Relaxed structures: F-43m ZnS(110) on Fm-3m PoO2(110)

1 cell of ZnS(110) on 1 of PoO2(110), with [1-10] along [1-10]; the film is strained by +1.3% and +1.3% in the plane and −0.8% along its normal. The learned potential PET-MAD placed the film on the substrate, for up to three pairs of terminations. DFT then relaxed up to 6 Å on each side of the interface, with the rest of the substrate held and the rest of the film rigid, and the same atoms of each slab alone.

The interface (20 O, 10 Po, 10 S and 10 Zn atoms), relaxed in r2SCAN+rVV10:
50
Lattice="3.8459 0 0 0 5.4389 0 0 0 50.4" pbc="T T F"
O 0.093 4.149 6.958
O 0.021 1.475 7.061
Po 1.775 2.744 7.148
Po 0.054 0.02 8.638
O 1.916 1.285 8.743
O 1.928 3.963 8.827
O 3.78 1.348 10.954
Po 2.152 2.725 11.012
O 3.788 4.07 10.99
Po 0 0 12.819
O 1.923 1.36 12.819
O 1.923 4.079 12.819
O 0 1.36 14.742
Po 1.923 2.719 14.742
O 0 4.079 14.742
Po 0 0 16.665
O 1.923 1.36 16.665
O 1.923 4.079 16.665
O 0 1.36 18.588
Po 1.923 2.719 18.588
O 0 4.079 18.588
O 1.907 4.149 20.369
Po 0.181 5.411 20.439
O 1.859 1.437 20.606
O 0.03 4.296 22.431
Po 1.894 2.641 22.62
O 3.838 1.586 22.683
O 1.912 0.912 23.94
Po 0.017 5.392 24.234
O 1.88 3.78 24.558
Zn 1.913 2.962 26.341
S 3.836 1.721 26.469
S 1.911 4.42 28.197
Zn 3.834 0.309 28.301
S 3.832 1.712 30.142
Zn 1.909 3.05 30.104
Zn 3.831 0.319 32.003
S 1.908 4.417 32.003
S 3.831 1.697 33.887
Zn 1.908 3.039 33.887
Zn 3.831 0.319 35.771
S 1.908 4.417 35.77
S 3.831 1.697 37.654
Zn 1.908 3.039 37.654
Zn 3.831 0.313 39.511
S 1.908 4.402 39.554
S 3.83 1.697 41.408
Zn 1.908 3.038 41.492
Zn 3.826 5.378 42.855
S 1.905 4.335 43.402

The strained slab of F-43m ZnS(110) alone (10 S and 10 Zn atoms), relaxed in r2SCAN+rVV10:
20
Lattice="3.8459 0 0 0 5.4389 0 0 0 30.24" pbc="T T F"
S 3.801 1.619 6.545
Zn 1.877 2.66 7.094
Zn 3.805 0.321 8.456
S 1.88 4.418 8.546
S 3.804 1.682 10.398
Zn 1.882 3.03 10.438
Zn 3.806 0.322 12.296
S 1.882 4.419 12.296
S 3.805 1.7 14.179
Zn 1.883 3.041 14.18
Zn 3.806 0.322 16.064
S 1.882 4.419 16.063
S 3.805 1.7 17.947
Zn 1.883 3.041 17.947
Zn 3.806 0.315 19.804
S 1.882 4.405 19.847
S 3.804 1.7 21.701
Zn 1.883 3.041 21.784
Zn 3.801 5.38 23.148
S 1.879 4.338 23.695
